Relaxed structures: amorphous SiO2/HfO2 with an oxide layer of 50% Ba and 50% Ho

Each slab has the added oxide between SiO2 below and HfO2 above. Learned potentials melted, quenched and relaxed it. DFT then relaxed only its middle, for up to 12 steps.

A slab (Ba4Hf24Ho4O106Si24), relaxed in r2SCAN:
162
Lattice="10.5 0 0 0 10.5 0 0 0 29" pbc="T T F"
O 8.038 7.598 5.009
O 9.515 9.741 5.032
O 1.297 8.131 5.095
O 1.614 5.299 5.212
O 1.598 0.231 5.259
O 8.597 4.931 5.395
O 2.584 2.646 5.509
O 6.602 9.758 5.488
Si 8.099 9.102 5.639
Si 0.568 9.525 5.592
Si 1.216 6.733 5.936
O 4.185 0.449 5.97
O 0.085 3.268 6.007
Si 1.607 3.85 6.017
Si 8.619 6.443 5.973
Si 2.69 1.112 6.092
O 10.165 6.702 6.375
Si 9.147 3.828 6.471
O 7.977 2.748 6.637
Si 5.559 10.349 6.628
O 0.426 9.484 7.219
O 7.773 6.522 7.346
O 2.138 6.81 7.271
O 8.351 9.051 7.251
O 6.371 1.012 7.375
O 2.039 4.202 7.535
O 2.243 1.185 7.661
O 9.152 0.88 7.837
Si 7.746 1.691 7.832
O 5.19 9.317 7.86
O 9.245 4.48 7.979
Si 9.56 9.828 8.007
Si 2.451 5.575 8.283
Si 8.066 5.465 8.527
O 4.051 5.562 8.529
O 6.657 4.666 8.606
Si 2.285 1.331 9.301
O 7.58 2.334 9.274
Si 5.45 5.54 9.309
Si 5.226 8.622 9.316
O 5.865 7.118 9.386
O 9.746 9.322 9.534
O 1.628 5.833 9.639
O 0.777 0.777 9.813
O 2.091 2.889 9.88
O 8.514 6.179 9.881
O 3.743 8.469 9.993
O 3.555 0.769 10.06
O 6.226 9.562 10.227
Si 10.101 0.023 10.578
O 8.414 0.466 10.796
Si 7.842 2.155 10.841
O 5.305 4.896 10.799
Si 1.396 6.003 11.209
O 6.296 2.338 11.441
Si 8.776 6.73 11.382
Si 7.386 9.636 11.371
O 8.995 2.909 11.532
Si 2.282 3.044 11.47
O 8.295 8.32 11.472
O 10.425 6.554 11.581
Si 3.295 8.436 11.574
O 3.863 2.956 11.84
Si 5.343 3.656 11.847
O 1.672 4.526 11.92
O 2.444 7.071 11.854
O 2.459 9.808 11.987
Ho 4.695 0.456 12.144
O 10.461 10.299 12.129
O 1.608 1.861 12.37
O 8.069 5.933 12.531
O 4.585 8.618 12.476
O 6.789 10.325 12.651
Si 1.4 0.271 12.809
O 5.637 4.086 13.329
Ba 9.765 4.2 13.538
Ba 5.983 6.744 13.868
O 4.199 1.094 14.089
O 1.422 0.031 14.36
O 7.539 8.115 14.989
Ba 8.678 10.348 15.017
O 9.35 2.366 15.104
Ho 5.064 2.86 15.102
O 7.834 4.882 15.556
Ho 3.03 0.137 15.875
Ba 2.475 6.451 16.01
O 4.746 4.922 16.136
Ho 8.761 6.87 16.096
O 6.67 2.022 16.22
O 10.218 8.585 16.212
O 0.072 5.458 16.251
Hf 8.306 3.228 16.444
O 4.158 8.866 16.485
O 4.047 1.831 16.769
O 1.657 10.244 17.774
O 1.765 4.003 17.921
Hf 5.491 5.287 17.916
O 6.706 7.044 17.859
O 9.041 0.036 18.001
O 6.811 3.684 18.039
O 9.374 7.021 18.143
O 1.376 7.129 18.119
Hf 5.237 8.594 18.122
Hf 10.445 8.984 18.099
Hf 5.456 1.957 18.186
O 9.386 3.541 18.181
O 6.123 10.466 18.195
Hf 0.191 5.232 18.265
O 4.125 6.681 18.453
O 4.479 3.845 18.912
O 3.89 1.486 19.425
O 3.793 9.003 19.447
Hf 2.632 3.394 19.544
Hf 7.771 10.364 19.511
Hf 2.451 0.111 19.586
Hf 8.036 7.078 19.639
Hf 2.586 7.255 19.647
Hf 8.012 3.801 19.692
O 9.099 8.82 19.835
O 7.017 1.842 19.936
O 9.276 5.358 19.949
O 6.671 5.357 20.035
O 6.573 8.681 20.015
O 1.38 1.819 20.094
O 1.668 5.323 20.08
O 1.31 8.859 20.095
O 2.585 0.065 21.738
O 7.836 0.065 21.742
O 2.583 3.565 21.74
O 7.835 3.564 21.744
O 2.585 7.065 21.737
O 7.837 7.064 21.743
O 0.057 0.065 21.931
O 5.307 0.065 21.935
O 0.055 3.566 21.935
O 5.305 3.563 21.934
O 0.056 7.065 21.934
O 5.309 7.064 21.934
Hf 1.171 1.816 22.222
Hf 6.423 1.815 22.227
Hf 1.171 5.316 22.221
Hf 6.422 5.313 22.225
Hf 1.172 8.815 22.219
Hf 6.423 8.814 22.224
Hf 3.835 0.063 23.324
Hf 9.088 0.063 23.326
Hf 3.834 3.562 23.325
Hf 9.085 3.564 23.328
Hf 3.836 7.063 23.322
Hf 9.086 7.064 23.327
O 2.54 1.816 23.697
O 7.792 1.817 23.702
O 10.233 1.813 23.748
O 2.539 5.319 23.695
O 4.98 5.312 23.747
O 7.79 5.316 23.701
O 10.233 5.315 23.749
O 2.541 8.818 23.694
O 4.982 8.813 23.747
O 7.791 8.817 23.7
O 10.234 8.815 23.747
O 4.982 1.814 23.752

A slab (Ba4Hf24Ho4O106Si24), relaxed in r2SCAN:
162
Lattice="10.5 0 0 0 10.5 0 0 0 30" pbc="T T F"
O 6.117 7.909 5.53
O 3.55 8.438 5.468
O 8.722 7.001 5.701
O 0.806 8.001 5.663
O 2.307 5.9 5.91
O 5.354 0.035 6.128
Si 2.321 7.546 6.09
O 6.654 5.325 6.171
Si 4.986 8.916 6.155
Si 7.18 6.887 6.261
O 6.625 2.439 6.532
Si 10.06 7.42 6.567
O 7.717 10.283 6.996
Si 6.469 0.862 7.052
O 0.992 3.598 7.104
Si 6.401 3.985 7.113
Si 1.484 5.181 7.158
O 0.138 6.085 7.328
O 9.618 8.591 7.619
O 4.889 4.062 7.683
O 7.299 7.582 7.746
O 2.421 7.739 7.705
O 4.834 8.659 7.761
Si 8.091 9.01 7.984
O 7.447 4.266 8.312
Si 1.266 2.675 8.438
O 2.571 5.163 8.384
O 2.777 10.134 8.548
O 0.709 1.144 8.551
O 2.889 2.609 8.629
Si 3.432 8.661 8.556
O 6.251 1.048 8.677
Si 3.678 4.028 8.749
Si 1.559 0.119 9.481
O 7.976 9.791 9.456
Si 7.784 3.793 9.85
Si 7.27 0.737 9.896
O 0.776 3.361 9.859
O 8.126 2.179 9.959
O 3.892 8.11 9.989
O 3.996 4.322 10.318
O 8.681 5.141 10.28
O 0.621 9.62 10.334
O 2.475 0.895 10.539
O 6.301 6.805 10.736
O 6.674 4.189 11.028
Si 4.898 7.555 11.134
O 6.452 0.535 11.274
Si 7.416 5.686 11.264
Si 1.055 3.495 11.453
O 1.815 4.929 11.784
Si 3.543 4.933 11.772
O 3.949 6.507 11.915
Si 0.226 9.751 11.951
O 9.805 0.629 12.063
Si 2.544 0.948 12.126
O 5.272 8.827 12.073
O 10.109 3.398 12.189
O 1.965 2.452 12.312
Si 5.491 10.416 12.442
O 4.086 0.777 12.548
O 10.087 8.389 12.489
O 8.059 6.124 12.643
O 1.648 10.218 12.72
Si 9.6 1.993 12.982
O 4.123 4.247 13.071
Ho 10.378 6.206 13.128
O 8.16 2.209 13.502
O 6.017 0.02 13.939
Ba 7.625 8.363 14.121
O 0.139 1.807 14.231
Ba 6.005 2.806 14.266
O 1.43 7.177 14.314
O 0.698 4.32 14.961
O 9.404 6.561 15.036
O 2.713 2.347 15.167
Si 1.152 2.73 15.154
Ba 3.19 5.533 15.17
O 4.633 7.678 15.528
O 9.525 9.465 15.518
Hf 0.369 8.016 15.741
Ba 3.975 10.204 15.746
Ho 9.341 0.893 16.448
Ho 9.666 4.939 16.511
O 7.605 2.29 16.602
O 0.444 2.368 16.591
O 6.714 6.208 16.575
Si 5.772 7.528 16.645
O 6.53 8.99 16.701
O 1.721 9.194 16.661
O 0.448 6.612 17.251
O 5.287 7.425 18.234
O 5.712 0.68 18.333
O 8.275 4.375 18.315
O 8.257 0.444 18.408
O 0.327 0.518 18.386
O 3.025 0.561 18.375
O 5.691 4.06 18.367
O 0.328 4.244 18.396
O 2.938 4.305 18.412
Hf 6.888 2.385 18.499
Ho 1.589 2.397 18.574
O 2.622 7.59 18.621
O 7.971 7.613 18.595
Hf 1.721 9.509 18.645
Hf 6.777 5.797 18.711
Hf 6.854 9.437 18.692
Hf 1.606 5.811 18.84
O 0.112 9.057 19.854
Hf 9.538 0.599 19.988
Hf 4.303 0.676 19.979
Hf 4.276 4.066 19.977
Hf 9.484 4.119 19.979
Hf 4.122 7.589 20.014
Hf 9.289 7.593 20.096
O 5.361 9.3 20.057
O 0.087 2.366 20.186
O 5.413 2.362 20.177
O 8.105 2.382 20.241
O 5.344 5.874 20.188
O 0.077 6.005 20.155
O 2.911 2.365 20.433
O 2.862 9.41 20.447
O 2.832 5.849 20.51
O 8.043 5.784 20.468
O 8.104 9.414 20.481
O 3.991 0.606 22.116
O 9.244 0.608 22.119
O 3.988 4.116 22.122
O 9.237 4.113 22.12
O 3.989 7.605 22.12
O 9.237 7.61 22.12
O 1.464 0.609 22.318
O 6.714 0.607 22.308
O 1.458 4.109 22.311
O 6.709 4.11 22.314
O 1.459 7.607 22.311
O 6.71 7.608 22.316
Hf 2.575 2.36 22.601
Hf 7.827 2.36 22.596
Hf 2.578 5.859 22.602
Hf 7.827 5.859 22.602
Hf 2.578 9.357 22.598
Hf 7.83 9.358 22.602
Hf 5.243 0.606 23.7
Hf 10.491 0.607 23.707
Hf 5.24 4.109 23.707
Hf 10.489 4.109 23.705
Hf 5.241 7.607 23.708
Hf 10.492 7.608 23.705
O 1.134 2.36 24.13
O 3.944 2.361 24.072
O 6.385 2.356 24.121
O 9.191 2.362 24.073
O 1.139 5.856 24.128
O 3.945 5.866 24.081
O 6.389 5.855 24.132
O 9.196 5.866 24.078
O 1.14 9.356 24.128
O 3.947 9.359 24.07
O 6.39 9.36 24.128
O 9.198 9.36 24.077

A slab (Ba4Hf24Ho4O106Si24), relaxed in r2SCAN:
162
Lattice="10.5 0 0 0 10.5 0 0 0 30" pbc="T T F"
O 10.174 3.996 5.492
O 0.719 6.55 5.56
O 10.313 9.225 5.653
O 7.575 3.194 5.794
O 9.475 1.37 5.883
O 2.319 4.42 5.87
O 6.128 1.006 5.97
O 4.923 3.544 6.145
Si 0.816 5 6.124
Si 9.132 2.937 6.2
Si 0.765 8.012 6.263
O 2.261 8.677 6.324
O 4.152 6.164 6.413
Si 10.264 0.127 6.537
Si 6.217 2.586 6.471
O 5.412 8.695 6.547
Si 3.755 4.588 6.643
O 3.888 0.28 6.723
O 1.303 0.606 6.753
Si 5.433 10.312 6.864
Si 2.505 10.096 7.126
Si 4.936 7.294 7.289
O 0.504 5.069 7.722
O 6.242 6.45 7.736
O 9.269 3.171 7.805
O 0.287 7.834 7.808
O 9.679 10.195 8
O 6.409 2.52 8.096
O 3.454 4.271 8.207
O 8.171 8.088 8.158
O 6.099 10.469 8.347
Si 9.75 4.507 8.59
O 4.032 7.667 8.593
Si 9.619 8.668 8.558
O 8.523 5.543 8.716
Si 7.463 6.754 8.729
O 2.544 9.824 8.718
Si 6.594 1.3 9.158
Si 3.694 3.121 9.521
O 4.785 1.908 9.62
Si 3.277 8.692 9.561
O 2.149 2.455 9.713
O 10.47 4.438 10.027
O 9.603 8.752 10.178
O 7.182 6.799 10.342
O 7.528 1.03 10.353
O 2.221 7.893 10.447
O 4.193 9.577 10.59
O 0.679 0.236 10.695
Si 1.41 1.679 10.93
O 3.964 4.009 10.884
Si 10.249 9.614 11.426
Si 10.168 4.186 11.581
O 8.536 4.529 11.642
O 0.256 2.595 11.699
Si 7.486 5.823 11.706
Ba 6.971 9.305 11.669
O 2.657 1.204 11.892
Si 3.568 10.365 11.903
O 6.034 5.207 11.958
Si 2.049 7.918 12.063
Si 4.902 4.088 12.221
O 0.501 8.399 12.272
O 5.781 2.703 12.51
O 9.226 10.177 12.503
O 4.918 0.228 12.652
O 2.525 6.572 12.66
O 2.84 9.191 12.725
O 0.289 4.863 12.879
O 7.855 6.865 12.852
Si 5.458 1.48 13.526
O 4.112 4.533 13.534
Ba 8.914 2.01 13.844
Ho 2.119 5.128 14.052
O 6.699 0.71 14.224
Ba 9.671 7.523 14.472
O 4.354 2.02 14.567
Ba 5.927 6.208 15.393
O 1.676 6.727 15.35
O 6.59 3.242 15.51
O 7.562 8.574 15.498
Si 5.077 2.646 15.913
O 9.652 3.664 16.107
Hf 6.921 10.253 16.189
O 8.365 1.043 16.34
O 4.356 3.933 16.528
O 4.583 7.873 16.641
O 5.286 1.177 16.695
Hf 8.021 3.054 16.965
Ho 2.484 7.703 16.985
O 0.529 6.495 18.028
O 8.25 4.863 18.141
O 6.416 9.704 18.183
Ho 10.382 4.288 18.325
O 6.132 6.182 18.345
O 1.061 2.358 18.428
O 6.436 2.657 18.433
O 1.19 9.486 18.355
O 3.415 6.338 18.454
O 9.043 2.342 18.62
O 9.114 9.584 18.585
O 3.851 9.653 18.554
O 3.772 2.441 18.707
Ho 4.916 4.362 18.685
Hf 5.115 7.894 18.699
Hf 5.076 0.889 18.822
Hf 10.397 0.785 18.945
Hf 10.403 8.018 19.051
Hf 7.598 5.88 19.925
O 1.307 4.428 19.968
Hf 7.673 9.618 20.044
Hf 2.356 2.597 20.053
Hf 7.689 2.688 20.139
O 6.62 7.9 20.109
Hf 2.573 9.601 20.111
O 6.562 0.827 20.235
Hf 2.421 6.05 20.179
O 1.303 0.741 20.362
O 6.46 4.345 20.373
O 1.348 7.843 20.381
O 9.056 4.33 20.507
O 3.725 4.399 20.539
O 9.068 7.628 20.458
O 3.904 7.851 20.498
O 3.849 0.75 20.566
O 9.119 0.771 20.565
O 2.682 2.562 22.196
O 7.933 2.564 22.2
O 2.674 6.048 22.198
O 7.924 6.048 22.2
O 2.681 9.552 22.197
O 7.933 9.552 22.198
O 5.207 2.557 22.393
O 10.456 2.554 22.39
O 5.2 6.056 22.399
O 10.45 6.05 22.395
O 10.457 9.549 22.387
O 5.203 9.553 22.394
Hf 4.092 0.807 22.682
Hf 9.343 0.801 22.68
Hf 4.086 4.305 22.685
Hf 9.333 4.301 22.686
Hf 4.086 7.804 22.686
Hf 9.338 7.8 22.683
Hf 1.424 2.553 23.778
Hf 6.675 2.557 23.783
Hf 1.419 6.049 23.782
Hf 6.67 6.054 23.786
Hf 1.423 9.549 23.778
Hf 6.673 9.553 23.78
O 2.715 0.805 24.147
O 7.966 0.806 24.147
O 0.276 0.799 24.205
O 5.526 0.805 24.208
O 0.269 4.3 24.212
O 2.71 4.303 24.156
O 5.519 4.305 24.214
O 7.96 4.305 24.161
O 0.272 7.802 24.21
O 2.711 7.801 24.153
O 5.522 7.808 24.216
O 7.963 7.802 24.151

A slab (Ba4Hf24Ho4O106Si24), relaxed in r2SCAN:
162
Lattice="10.5 0 0 0 10.5 0 0 0 30" pbc="T T F"
O 3.506 0.895 5.473
O 6.03 0.002 5.6
O 0.724 1.404 5.623
O 8.492 1.073 5.701
O 3.828 8.836 5.912
Si 4.524 10.298 6.136
Si 2.151 1.126 6.356
Si 7.138 0.727 6.546
Si 9.848 1.529 6.48
O 7.426 4.479 6.529
O 1.508 7.546 6.473
O 4.62 3.964 6.585
O 1.972 4.996 6.682
O 9.909 5.659 6.763
O 9.697 3.078 6.887
Si 2.565 8.672 6.956
O 6.497 2.115 7.116
Si 0.924 6.165 7.147
O 1.912 10.171 7.078
Si 6.124 3.7 7.188
Si 8.919 4.444 7.235
O 2.488 2.455 7.252
Si 3.104 3.962 7.252
O 7.571 10.186 7.729
O 4.598 0.019 7.774
O 9.974 0.565 7.793
O 3.237 8.404 8.431
Si 8.942 10.105 8.612
O 6.092 4.233 8.731
O 3.309 4.565 8.717
O 0.801 6.593 8.716
O 9.435 8.549 8.846
O 8.658 4.427 8.854
Si 4.135 9.627 9.059
O 5.556 8.892 9.595
Si 10.112 7.356 9.665
Si 7.34 4.161 9.788
O 8.91 0.354 10.054
Si 2.63 4.119 10.114
O 1.063 4.097 10.325
O 7.599 2.676 10.362
O 9.378 6.179 10.423
O 3.497 10.284 10.376
O 3.259 2.708 10.676
O 6.532 0.369 10.918
Si 6.441 9.246 10.915
Si 7.894 1.241 10.957
O 6.819 4.994 11.11
O 0.089 8.174 11.051
O 3.123 5.308 11.158
O 7.89 8.571 11.255
Ho 0.536 5.656 11.68
Si 3.952 10.083 11.93
O 5.236 9.077 12.096
Si 3.108 2.199 12.199
Si 9.409 8.656 12.256
O 4.242 1.076 12.522
O 8.421 1.312 12.488
O 1.691 1.46 12.589
Si 6.428 5.008 12.687
Si 3.422 5.111 12.738
O 2.713 9.497 12.784
O 0.055 9.795 12.851
O 9.672 4.709 13.025
O 4.93 5.665 13.007
O 3.375 3.498 13.152
O 9.686 7.288 13.233
Si 1.456 10.459 13.273
O 6.573 3.653 13.501
O 2.22 5.815 13.51
O 7.344 6.158 13.458
O 8.3 9.332 13.49
Si 8.086 0.436 13.837
Si 8.947 5.923 13.787
O 6.551 0.539 14.355
Ba 5.996 8.442 14.554
O 1.569 0.131 14.872
O 9.056 0.858 15.027
Ba 10.157 3.038 15.042
Ho 6.077 2.507 15.221
O 9.051 5.672 15.364
Ba 9.894 8.923 15.725
Ba 2.896 5.868 16.036
O 5.164 4.346 16.333
O 4.604 7.77 16.546
O 4.475 1.798 16.612
O 7.771 3.163 16.606
Ho 7.233 5.545 16.619
Ho 2.484 0.763 16.718
O 1.429 7.796 16.743
O 7.588 7.736 16.785
O 1.451 2.619 16.909
Hf 4.691 3.224 18.036
O 0.852 0.031 18.154
Hf 4.771 8.46 18.303
O 3.173 9.745 18.313
O 2.935 4.436 18.419
O 8.494 5.865 18.375
O 6.514 9.592 18.442
O 6.4 4.396 18.489
Hf 1.426 8.353 18.544
Hf 8.017 3.045 18.587
O 9.973 3.741 18.672
O 9.826 8.712 18.674
Hf 7.964 7.971 18.765
Hf 1.359 2.981 18.86
O 3.24 1.94 19.006
O 6.108 2.022 19.089
O 6.013 7.135 19.192
O 3.283 7.332 19.184
O 8.545 1.233 19.279
O 0.915 6.582 19.527
Hf 10.069 0.016 19.842
Hf 6.609 0.31 19.996
Hf 9.798 5.474 19.968
Hf 2.806 0.323 20.072
Hf 6.612 5.527 20.14
Hf 2.831 5.611 20.064
O 1 1.509 20.228
O 8.14 4.098 20.517
O 1.254 4.307 20.536
O 4.674 4.674 20.506
O 8.288 6.792 20.539
O 1.322 9.411 20.533
O 8.189 9.548 20.522
O 4.719 9.94 20.462
O 2.957 0.232 22.183
O 6.461 0.233 22.185
O 9.962 0.234 22.179
O 2.948 5.484 22.176
O 6.453 5.483 22.172
O 9.963 5.483 22.175
O 2.96 2.956 22.376
O 6.464 2.958 22.373
O 9.963 2.957 22.378
O 2.956 8.208 22.377
O 6.457 8.207 22.368
O 9.956 8.209 22.371
Hf 1.211 4.074 22.664
Hf 4.71 4.073 22.657
Hf 8.214 4.072 22.66
Hf 1.206 9.325 22.664
Hf 4.708 9.325 22.667
Hf 8.208 9.325 22.663
Hf 2.962 1.488 23.767
Hf 6.463 1.49 23.767
Hf 9.962 1.486 23.767
Hf 2.954 6.735 23.761
Hf 6.455 6.737 23.756
Hf 9.956 6.739 23.761
O 1.209 0.194 24.139
O 4.71 0.195 24.14
O 8.215 0.194 24.137
O 1.207 5.445 24.138
O 4.703 5.444 24.126
O 8.207 5.447 24.127
O 1.213 2.637 24.194
O 4.714 2.637 24.187
O 8.211 2.638 24.194
O 1.203 7.887 24.191
O 4.708 7.884 24.189
O 8.204 7.887 24.188

A slab (Ba4Hf24Ho4O106Si24), relaxed in r2SCAN:
162
Lattice="10.5 0 0 0 10.5 0 0 0 29" pbc="T T F"
O 4.682 3.587 5.047
O 3.889 1.062 5.131
O 5.248 6.187 5.125
O 7.399 4.626 5.159
O 4.439 8.883 5.221
O 2.062 2.992 5.484
Si 5.783 4.693 5.543
O 0.279 1.008 5.564
O 9.86 3.636 5.735
Si 3.622 2.554 5.77
O 8.658 9.953 5.82
O 9.553 6.292 5.893
Si 5.192 7.603 5.92
Si 4.602 10.347 5.929
O 6.201 0.14 6.096
Si 0.587 2.57 6.056
Si 8.778 4.847 6.06
O 6.732 8.081 6.197
O 0.325 8.695 6.331
Si 10.162 10.208 6.361
Si 7.301 9.563 6.599
Si 10.303 7.266 6.985
O 5.727 4.439 7.135
O 4.367 7.405 7.29
O 3.867 2.398 7.39
O 4.069 10.345 7.474
O 8.222 4.952 7.606
O 1.017 6.368 7.601
O 0.714 2.523 7.672
O 10.142 0.188 7.915
O 9.318 7.638 8.229
O 7.586 9.566 8.202
Si 6.739 4.906 8.293
Si 4.22 1.172 8.416
Si 10.347 1.604 8.683
O 5.836 1.409 8.807
Si 4.479 6.776 8.763
O 8.735 2.023 8.912
O 5.912 6.066 9.007
O 3.204 5.811 9.069
Si 1.591 6.203 9.129
Si 8.428 8.589 9.213
O 6.801 3.739 9.426
Si 7.182 2.146 9.486
O 3.304 1.418 9.676
O 4.593 8.039 9.787
O 0.764 5.047 9.889
O 0.652 1.298 10.01
O 1.581 7.602 9.964
O 7.238 7.916 10.091
O 9.369 9.107 10.441
Si 2.092 0.989 10.679
Si 5.849 8.387 10.778
O 2.4 9.918 10.907
O 7.171 1.648 11.02
O 5.792 9.941 11.188
Si 10.422 5.103 11.338
Si 1.976 8.426 11.31
O 9.823 6.645 11.354
Ba 3.834 3.768 11.725
O 9.181 4.212 11.659
Si 9.689 8.188 11.789
Si 6.26 0.763 12.042
O 2.208 1.873 11.96
O 5.693 7.45 12.095
O 3.084 7.667 12.183
O 0.678 8.666 12.277
O 1.206 4.979 12.385
O 5.059 1.634 12.68
O 8.662 8.241 13.013
Si 4.399 7.481 13.147
Ba 7.607 5.594 13.285
O 7.089 0.38 13.378
O 4.461 5.998 13.767
Si 1.366 4.29 13.885
O 0.278 3.108 13.969
O 2.832 3.581 14.025
Ba 1.824 0.705 14.106
O 4.557 8.699 14.17
Ho 8.226 9.616 14.625
O 9.786 0.475 14.707
Ho 5.556 1.421 14.901
O 1.412 5.41 15.038
Hf 9.41 2.408 15.199
O 8.229 4.084 15.21
O 5.474 3.561 15.295
Ho 3.703 4.971 15.532
O 3.672 0.855 15.867
O 6.964 7.129 16.041
O 7.584 1.822 16.075
O 6.687 10.1 16.068
Ho 5.235 8.415 16.205
O 0.07 2.445 16.733
O 3.659 6.957 16.654
Hf 6.9 3.664 16.756
Ba 0.333 6.399 17.148
O 5.467 2.042 17.556
O 5.589 5.08 17.606
O 8.561 4.94 17.666
Hf 7.061 0.732 17.825
Hf 3.708 1.046 17.816
O 2.398 5 17.847
O 5.109 10.019 17.933
O 1.879 10.357 17.899
O 9.129 0.198 18.046
Hf 7.281 6.484 17.972
O 8.503 7.96 18.237
Hf 0.413 1.349 18.317
Hf 4.037 6.156 18.477
O 2.359 2.33 18.617
O 7.727 2.63 18.593
O 5.685 7.518 18.617
O 0.347 8.136 19.227
Hf 8.819 4.075 19.538
O 3.417 7.922 19.486
Hf 9.155 9.277 19.509
O 0.005 2.796 19.581
Hf 1.795 4.07 19.562
Hf 1.898 9.229 19.603
Hf 5.167 9.112 19.688
O 7.093 10.145 19.769
O 0.139 5.255 19.884
O 3.672 0.038 20.001
O 7.423 5.509 19.973
O 0.256 0.074 20.072
O 3.486 5.149 20.114
O 1.899 4.093 21.688
O 5.398 4.093 21.688
O 8.893 4.095 21.691
O 1.909 9.343 21.684
O 5.41 9.342 21.689
O 8.904 9.345 21.685
O 1.901 1.372 21.878
O 5.402 1.371 21.885
O 8.901 1.375 21.882
O 1.902 6.622 21.882
O 5.405 6.622 21.884
O 8.903 6.622 21.883
Hf 0.151 0.26 22.164
Hf 3.652 0.258 22.168
Hf 7.152 0.258 22.171
Hf 0.151 5.509 22.171
Hf 3.652 5.509 22.169
Hf 7.152 5.507 22.172
Hf 1.899 2.844 23.271
Hf 5.399 2.846 23.274
Hf 8.899 2.845 23.275
Hf 1.905 8.096 23.27
Hf 5.407 8.095 23.275
Hf 8.905 8.095 23.272
O 0.144 4.14 23.645
O 3.647 4.143 23.646
O 7.142 4.14 23.649
O 0.155 9.391 23.637
O 3.657 9.394 23.646
O 7.158 9.392 23.647
O 0.151 1.697 23.695
O 3.646 1.7 23.694
O 7.15 1.698 23.699
O 0.156 6.949 23.698
O 7.156 6.948 23.7
O 3.654 6.952 23.694

A slab (Ba4Hf24Ho4O106Si24), relaxed in r2SCAN:
162
Lattice="10.5 0 0 0 10.5 0 0 0 30" pbc="T T F"
O 6.337 0.711 5.529
O 6.951 3.549 5.46
O 4.456 2.57 5.83
O 8.089 6.135 5.785
O 9.718 8.455 5.842
Si 6.037 2.273 5.971
O 7.079 8.586 6.012
O 1.895 8.942 5.994
O 0.237 0.528 6.136
Si 7.242 4.876 6.432
Si 8.378 7.651 6.377
Si 0.393 9.435 6.436
O 2.039 2.406 6.467
O 3.613 6.975 6.521
O 4.548 9.423 6.501
Si 6.135 9.835 6.451
O 5.799 5.492 6.825
Si 3.227 8.515 6.849
Si 0.662 1.818 7.043
O 9.952 2.892 6.958
Si 3.451 2.865 7.086
O 3.433 4.455 7.368
Si 4.321 5.8 7.392
O 6.229 2.314 7.569
O 8.01 4.345 7.776
O 6.647 10.227 7.948
O 8.595 7.397 7.965
O 0.296 9.447 8.049
Si 8.977 3.139 8.24
O 2.76 8.645 8.423
O 3.767 2.085 8.503
Si 6.831 1.205 8.569
O 0.946 1.65 8.653
O 8.358 1.677 8.671
O 4.397 6.359 8.888
Si 1.286 8.733 9.11
O 0.512 7.299 9.287
Si 9.36 7.315 9.393
O 9.838 3.485 9.566
O 5.922 1.27 9.902
Si 4.415 1.899 9.97
Si 0.652 2.613 9.955
O 8.889 8.652 10.197
O 8.977 6.049 10.323
O 1.718 3.783 10.375
Si 4.309 6.639 10.461
O 1.244 9.547 10.476
O 3.421 0.94 10.801
O 4.599 3.242 10.814
O 2.723 6.369 10.82
O 4.903 8.099 10.828
O 0.463 1.562 11.182
Si 1.899 5.063 11.395
O 5.157 5.6 11.371
Si 0.668 0.014 11.629
Si 8.684 8.809 11.801
Si 9.36 5.867 11.93
O 0.507 5.571 11.998
O 7.12 9.223 12.032
Si 4.574 4.259 12.059
Si 5.582 8.656 12.238
O 9.753 9.99 12.247
Si 3.421 0.557 12.378
O 2.983 4.516 12.534
O 9.122 7.424 12.52
O 4.612 9.967 12.589
O 1.918 10.422 12.7
O 8.534 4.862 12.793
O 3.622 1.76 13.378
O 5.308 3.856 13.421
O 5.421 7.596 13.395
Ba 2.966 8.246 14.244
Ba 6.82 1.481 14.327
Ba 6.972 5.801 14.62
Hf 3.801 3.196 14.844
O 7.607 9.577 15.033
O 4.81 9.548 15.455
O 2.156 3.668 15.868
Si 6.306 9.213 15.948
O 4.685 1.932 15.98
O 7.512 3.228 16.07
O 4.686 4.606 16.054
O 2.644 6.801 16.242
O 10.172 7.92 16.238
O 2.061 9.513 16.442
O 6.516 7.726 16.577
Ba 9.909 3.124 17.045
Ho 8.926 9.473 17
Ho 3.831 0.16 17.115
Hf 2.936 5.099 17.078
O 6.575 10.406 17.102
Hf 1.269 7.896 17.304
O 10.185 0.666 17.588
Ho 6.041 3.341 17.588
O 1.231 5.609 18.194
O 2.384 1.397 18.609
O 4.958 1.622 18.639
O 4.163 5.137 18.643
O 7.145 5.202 18.594
O 4.894 9.135 18.648
Ho 6.14 7.248 18.708
O 7.675 1.79 18.808
O 10.33 8.696 18.768
O 2.308 8.888 18.915
O 7.717 8.908 18.903
Hf 0.955 0.001 19.067
Hf 6.299 0.158 19.167
O 9.765 3.83 19.814
Hf 0.805 5.305 20.131
Hf 3.594 1.761 20.257
Hf 8.173 5.202 20.257
O 9.752 6.604 20.27
O 9.905 0.157 20.377
O 4.688 7.112 20.387
Hf 9.029 8.619 20.365
Hf 3.655 8.859 20.361
Hf 8.698 1.849 20.459
O 4.696 0.093 20.624
O 4.647 3.405 20.643
O 2.116 3.822 20.723
Hf 3.963 5.213 20.67
O 2.159 0.08 20.843
O 2.15 6.696 20.795
O 7.386 7.07 20.758
O 7.459 0.143 20.855
O 7.452 3.463 20.911
O 0.456 1.78 22.431
O 5.705 1.781 22.438
O 0.456 5.281 22.432
O 5.705 5.28 22.438
O 0.457 8.78 22.433
O 5.706 8.78 22.437
O 2.983 1.775 22.633
O 8.231 1.776 22.633
O 2.983 5.276 22.631
O 8.232 5.276 22.632
O 2.985 8.776 22.629
O 8.234 8.775 22.633
Hf 1.871 0.025 22.916
Hf 7.12 0.024 22.922
Hf 1.871 3.526 22.916
Hf 7.119 3.526 22.921
Hf 1.871 7.026 22.915
Hf 7.12 7.026 22.921
Hf 4.456 1.774 24.022
Hf 9.708 1.775 24.017
Hf 4.455 5.275 24.021
Hf 9.707 5.275 24.018
Hf 4.456 8.774 24.02
Hf 9.708 8.774 24.019
O 0.503 0.029 24.389
O 3.311 0.025 24.444
O 5.752 0.027 24.394
O 8.563 0.025 24.445
O 0.503 3.527 24.388
O 3.311 3.526 24.444
O 5.752 3.527 24.395
O 8.563 3.526 24.444
O 0.504 7.028 24.39
O 3.31 7.025 24.443
O 5.751 7.028 24.395
O 8.562 7.025 24.446
